Relaxed point defects in La2Si3O9 (P63/m)

Each is one defect in a periodic cell, named by the atoms that it adds and removes. Nearby atoms may have rearranged, and its site needn't be the most stable one. Unless it was free, the lattice is the bulk crystal's, which may come from another functional.

La in place of one O atom (La13O53Si18, charge +2, atomic moments summing to 0.5 μB), loosely relaxed in r2SCAN:
84
Lattice="0 0 10.1606 10.1789 5.8768 0 0 11.7536 0" pbc="T T T"
La 3.425 9.773 0.287
La 10.158 9.783 0.306
La 6.819 15.65 0.259
O 2.334 3.523 1.213
O 5.958 6.05 1.216
O 1.95 7.998 1.219
O 8.646 7.985 1.244
O 2.582 12 1.176
O 5.182 14.039 1.228
O 9.118 15.25 1.211
O 5.664 9.188 1.266
O 9.569 12.022 1.289
O 5.289 11.555 2.27
Si 6.133 10.141 2.443
O 7.713 10.576 2.443
Si 5.699 13.133 2.424
O 7.354 13.16 2.382
Si 1.728 11.987 2.549
Si 8.526 12.02 2.483
O 0.581 1.401 2.599
Si 2.737 4.26 2.591
O 1.878 5.667 2.627
O 8.666 5.661 2.632
Si 5.121 6.108 2.596
Si 2.337 7.232 2.585
Si 9.107 7.242 2.604
O 0.943 10.531 2.613
Si 9.53 16.006 2.581
O 4.325 4.659 2.72
O 3.984 7.29 2.669
O 2.262 3.445 3.908
O 6.057 6.194 3.913
O 1.805 8.005 3.902
O 8.651 8.039 3.944
O 2.673 12.002 3.871
O 9.074 15.198 3.914
O 5.768 9.692 3.975
O 9.098 12.03 4.017
O 5.394 13.622 3.954
La 6.783 4.036 4.792
La 3.309 9.74 4.752
La 0.006 3.894 4.87
La 6.765 11.787 5.134
La 3.316 1.976 5.371
La 0.038 7.882 5.426
La 6.772 7.871 5.428
O 4.902 3.723 6.226
O 0.822 5.643 6.247
O 4.428 8.245 6.224
O 4.337 11.505 6.175
O 7.794 14.003 6.208
O 1.077 2.371 6.301
O 7.598 5.625 6.279
O 1.571 9.627 6.294
O 6.28 10.283 7.331
O 8.309 11.844 7.395
Si 8.023 10.14 7.541
O 2.815 4.449 7.633
Si 4.469 4.483 7.596
Si 1.672 5.629 7.629
Si 8.483 5.611 7.629
O 4.911 6.065 7.593
Si 4.053 7.482 7.607
Si 1.1 10.385 7.644
Si 5.101 11.414 7.624
O 1.559 11.96 7.635
O 5.937 12.852 7.603
O 9.627 16.188 7.588
Si 0.665 1.6 7.661
O 2.463 7.081 7.677
O 9.272 7.052 7.689
Si 7.522 13.279 7.656
O 4.959 3.685 8.915
O 0.74 5.607 8.95
O 4.538 8.287 8.923
O 4.223 11.422 8.945
O 1.09 2.393 8.997
O 7.587 5.566 8.969
O 1.547 9.628 8.993
O 7.99 14.029 8.974
O 8.2 9.714 9.117
La 3.349 1.987 9.89
La 0.105 7.841 9.917
La 6.812 7.757 9.893

Si in place of one O atom (La12O53Si19, charge +2), loosely relaxed in r2SCAN:
84
Lattice="0 0 10.1606 10.1789 5.8768 0 0 11.7536 0" pbc="T T T"
La 3.338 9.722 0.219
La 0.113 3.897 0.311
La 6.701 3.989 0.388
O 1.807 7.925 1.146
O 9.405 11.989 1.136
O 2.397 3.407 1.191
O 8.717 7.944 1.151
O 5.647 9.382 1.192
O 2.597 11.955 1.189
O 5.222 13.882 1.223
O 9.107 15.188 1.202
O 6.067 6.253 1.277
Si 2.888 4.202 2.5
O 4.443 4.678 2.487
O 1.916 5.566 2.526
O 8.631 5.577 2.544
Si 9.067 7.139 2.494
Si 2.273 7.189 2.504
O 3.923 7.284 2.541
Si 6.125 10.143 2.53
O 7.734 10.544 2.531
Si 8.495 12.025 2.465
O 7.367 13.191 2.485
O 0.556 1.368 2.6
Si 5.129 6.189 2.578
O 0.939 10.512 2.588
O 5.292 11.56 2.591
Si 1.735 11.961 2.553
Si 5.721 13.128 2.554
Si 9.542 15.943 2.552
La 0.06 3.841 3.802
O 8.595 7.958 3.815
O 9.436 12.006 3.787
O 2.446 3.426 3.86
O 1.807 7.929 3.864
O 5.708 9.352 3.878
O 2.628 12.009 3.9
O 5.309 13.901 3.918
O 9.089 15.188 3.907
O 5.956 6.188 3.966
La 6.823 3.965 4.833
La 3.354 9.755 4.751
La 6.75 7.871 5.337
La 10.158 13.691 5.326
La 3.523 13.65 5.359
O 4.466 8.265 6.23
O 1.425 9.655 6.189
O 4.28 11.431 6.214
O 4.991 3.656 6.31
O 7.536 5.717 6.289
O 7.885 14.122 6.288
O 0.582 5.361 6.401
Si 9.596 9.952 6.448
O 0.513 2.739 6.506
O 2.392 7.003 7.399
O 1.364 12.078 7.353
O 2.803 4.361 7.506
O 4.838 6.034 7.54
Si 3.995 7.442 7.537
O 6.456 10.378 7.489
Si 0.987 10.454 7.523
Si 4.466 4.45 7.617
Si 1.691 5.54 7.634
Si 5.168 11.448 7.564
O 5.854 12.955 7.636
O 9.522 16.304 7.632
Si 0.473 1.648 7.738
Si 8.327 5.657 7.696
Si 7.393 13.512 7.698
O 9.065 7.149 7.878
Si 8.021 10.577 8.022
O 8.358 12.182 8
O 4.388 8.19 8.911
O 1.489 9.728 8.877
O 4.271 11.362 8.905
O 4.845 3.748 9.015
O 0.869 5.569 9.006
O 7.388 5.606 8.995
O 7.753 14.395 8.986
O 1.109 2.305 9.051
O 8.159 9.819 9.416
La 10.087 13.739 9.836
La 6.757 7.86 9.901
La 3.475 13.601 9.863

Si in place of one O atom (La12O53Si19, charge +3, atomic moments summing to 0.5 μB), loosely relaxed in r2SCAN:
84
Lattice="0 0 10.1606 10.1789 5.8768 0 0 11.7536 0" pbc="T T T"
La 3.345 9.736 0.225
La 0.099 3.891 0.343
La 6.699 3.971 0.379
O 1.803 7.922 1.141
O 2.37 3.398 1.198
O 8.697 7.988 1.212
O 5.652 9.368 1.186
O 2.589 11.985 1.182
O 9.425 11.975 1.174
O 5.24 13.853 1.206
O 9.099 15.24 1.196
O 6.068 6.228 1.27
Si 2.885 4.198 2.493
O 4.437 4.66 2.464
O 1.903 5.556 2.531
Si 2.267 7.183 2.498
O 3.915 7.267 2.526
Si 6.127 10.119 2.531
O 7.735 10.517 2.536
Si 8.501 11.989 2.497
Si 5.733 13.102 2.543
O 7.383 13.164 2.508
O 0.564 1.416 2.619
O 8.638 5.622 2.597
Si 5.117 6.172 2.559
Si 9.07 7.184 2.551
O 0.939 10.545 2.583
O 5.293 11.537 2.591
Si 1.737 11.993 2.551
Si 9.543 15.985 2.55
O 9.431 11.938 3.84
O 2.445 3.434 3.866
La 0.134 3.841 3.858
O 1.8 7.924 3.856
O 8.641 8.01 3.893
O 5.706 9.326 3.878
O 2.635 12.03 3.895
O 5.315 13.891 3.898
O 9.099 15.194 3.889
O 5.936 6.163 3.952
La 3.346 9.767 4.726
La 6.821 3.949 4.796
La 6.673 7.802 5.345
La 10.157 13.743 5.32
La 3.573 13.639 5.352
O 4.443 8.28 6.235
O 1.436 9.657 6.186
O 4.255 11.433 6.202
O 5.002 3.672 6.296
O 7.522 5.679 6.276
O 7.882 14.125 6.27
O 0.63 5.352 6.385
O 0.473 2.757 6.486
Si 9.702 9.996 6.604
O 1.36 12.083 7.34
O 2.822 4.375 7.515
O 4.851 6.053 7.533
O 2.398 7.023 7.451
O 6.418 10.37 7.458
Si 0.993 10.45 7.52
Si 5.136 11.458 7.549
Si 4.492 4.462 7.607
Si 4.004 7.462 7.555
O 5.845 12.955 7.604
O 9.528 16.293 7.619
Si 0.453 1.627 7.731
Si 1.73 5.557 7.66
Si 8.321 5.632 7.677
Si 7.381 13.519 7.674
O 9.049 7.137 7.831
Si 7.94 10.598 8.006
O 8.338 12.165 7.954
O 4.414 8.206 8.922
O 1.495 9.735 8.879
O 4.264 11.377 8.9
O 1.076 2.333 9.018
O 4.862 3.75 9.002
O 0.819 5.535 8.971
O 7.398 5.593 8.987
O 7.757 14.368 8.977
O 8.19 9.77 9.329
La 6.752 7.828 9.914
La 3.475 13.611 9.86
La 10.082 13.761 9.861

Si in place of one O atom (La12O53Si19, charge +1, atomic moments summing to 0.5 μB), loosely relaxed in r2SCAN:
84
Lattice="0 0 10.1606 10.1789 5.8768 0 0 11.7536 0" pbc="T T T"
La 3.325 9.731 0.219
La 0.037 3.883 0.301
La 6.717 3.991 0.404
O 8.698 7.839 1.046
O 9.357 12.034 1.094
O 2.442 3.437 1.158
O 1.82 7.933 1.167
O 5.599 9.379 1.201
O 2.607 11.94 1.205
O 5.229 13.906 1.245
O 9.102 15.186 1.212
O 6.069 6.259 1.276
Si 9.066 7.143 2.439
Si 8.488 12.017 2.444
Si 2.92 4.203 2.48
O 4.476 4.687 2.5
Si 2.292 7.19 2.519
Si 6.097 10.161 2.519
O 7.693 10.562 2.501
O 7.364 13.194 2.51
O 0.553 1.357 2.576
O 1.957 5.57 2.558
O 8.634 5.574 2.554
Si 5.151 6.201 2.592
O 3.941 7.295 2.564
O 0.936 10.499 2.595
O 5.264 11.579 2.584
Si 1.727 11.952 2.556
Si 5.723 13.14 2.571
Si 9.535 15.941 2.563
O 8.578 7.983 3.733
O 2.514 3.4 3.836
La 0.123 3.854 3.794
O 9.442 12.018 3.756
O 1.815 7.922 3.88
O 5.691 9.383 3.879
O 2.609 12.007 3.912
O 5.318 13.9 3.943
O 9.083 15.188 3.92
O 5.985 6.208 3.972
La 6.817 3.994 4.839
La 3.349 9.741 4.751
La 6.82 7.938 5.314
La 10.145 13.662 5.323
La 3.523 13.647 5.362
O 4.493 8.262 6.217
O 1.413 9.632 6.186
O 4.267 11.425 6.218
O 4.972 3.67 6.315
O 7.547 5.745 6.289
O 7.879 14.139 6.294
O 0.555 5.359 6.438
Si 9.584 9.911 6.452
O 0.541 2.723 6.562
O 2.402 6.998 7.326
O 1.364 12.051 7.337
O 6.462 10.377 7.447
O 2.793 4.37 7.54
Si 3.997 7.44 7.514
Si 0.978 10.435 7.515
Si 4.455 4.451 7.634
O 4.837 6.032 7.564
Si 5.174 11.438 7.556
O 5.852 12.951 7.621
O 9.513 16.298 7.631
Si 1.68 5.556 7.651
Si 8.33 5.664 7.699
Si 7.394 13.498 7.695
Si 0.497 1.621 7.78
O 9.082 7.141 7.904
Si 8.029 10.55 8.031
O 8.354 12.165 7.969
O 4.354 8.2 8.892
O 1.485 9.716 8.869
O 4.282 11.358 8.902
O 4.864 3.74 9.018
O 7.38 5.594 8.987
O 7.747 14.371 8.993
O 1.151 2.216 9.106
O 0.933 5.661 9.058
O 8.015 9.866 9.474
La 10.093 13.727 9.836
La 6.725 7.86 9.886
La 3.472 13.613 9.882

Si in place of one La atom (La11O54Si19, charge +1), loosely relaxed in r2SCAN:
84
Lattice="0 0 10.1606 10.1789 5.8768 0 0 11.7536 0" pbc="T T T"
Si 0 3.919 0.007
La 3.4 9.793 0.206
La 6.786 15.667 0.186
O 1.57 3.787 1.044
O 9.278 8.492 1.042
O 9.502 11.217 1.042
O 5.968 6.089 1.115
O 5.312 13.871 1.114
O 9.083 15.294 1.114
O 1.851 8.095 1.214
O 5.642 9.305 1.214
O 2.697 11.982 1.214
O 3.968 4.67 2.082
O 8.847 5.977 2.084
O 7.541 12.853 2.078
Si 2.354 4.409 2.363
Si 4.965 5.983 2.38
Si 9.425 7.507 2.364
Si 8.576 11.587 2.362
Si 5.906 13.057 2.38
Si 9.491 16.213 2.381
O 3.962 7.269 2.492
O 0.927 10.565 2.494
O 5.296 11.545 2.494
Si 2.338 7.376 2.576
Si 6.018 10.086 2.577
Si 1.83 11.921 2.575
O 0.829 1.438 2.676
O 1.732 5.876 2.678
O 7.619 10.315 2.685
O 2.209 3.528 3.723
O 8.736 8.069 3.726
O 9.411 11.907 3.722
O 5.828 5.872 3.76
O 5.573 13.861 3.759
O 8.964 15.52 3.76
O 1.925 8.19 3.909
O 5.518 9.32 3.909
O 2.741 11.875 3.909
La 6.786 15.669 4.844
La 10.176 9.794 4.901
La 3.397 9.795 5.071
La 6.77 7.792 5.168
La 3.438 13.729 5.166
La 10.151 13.739 5.164
O 4.84 3.609 6.256
O 7.496 5.757 6.255
O 8.03 14.139 6.256
O 1.125 2.377 6.403
O 0.77 5.66 6.402
O 4.453 8.114 6.39
O 8.28 9.586 6.403
O 1.41 9.721 6.389
O 4.32 11.554 6.389
Si 4.385 4.346 7.624
Si 8.359 5.782 7.624
Si 7.619 13.376 7.624
O 2.742 4.305 7.669
O 4.844 5.897 7.656
O 9.144 7.225 7.673
O 8.472 11.972 7.667
O 6.046 13 7.658
O 9.474 16.364 7.657
Si 0.553 1.729 7.778
Si 1.619 5.491 7.775
Si 4.058 7.327 7.754
Si 8.005 10.408 7.776
Si 0.926 10.454 7.755
Si 5.199 11.605 7.754
O 2.451 6.922 7.969
O 6.351 10.415 7.972
O 1.377 12.048 7.973
O 4.864 3.566 8.953
O 7.443 5.756 8.952
O 4.591 8.148 9.045
O 1.374 9.582 9.045
O 4.218 11.653 9.044
O 8.057 14.181 8.951
O 0.801 2.628 9.135
O 0.717 5.258 9.132
O 8.66 9.744 9.133
La 3.289 2.014 9.992
La 0.012 7.716 9.991
La 6.886 7.898 9.993
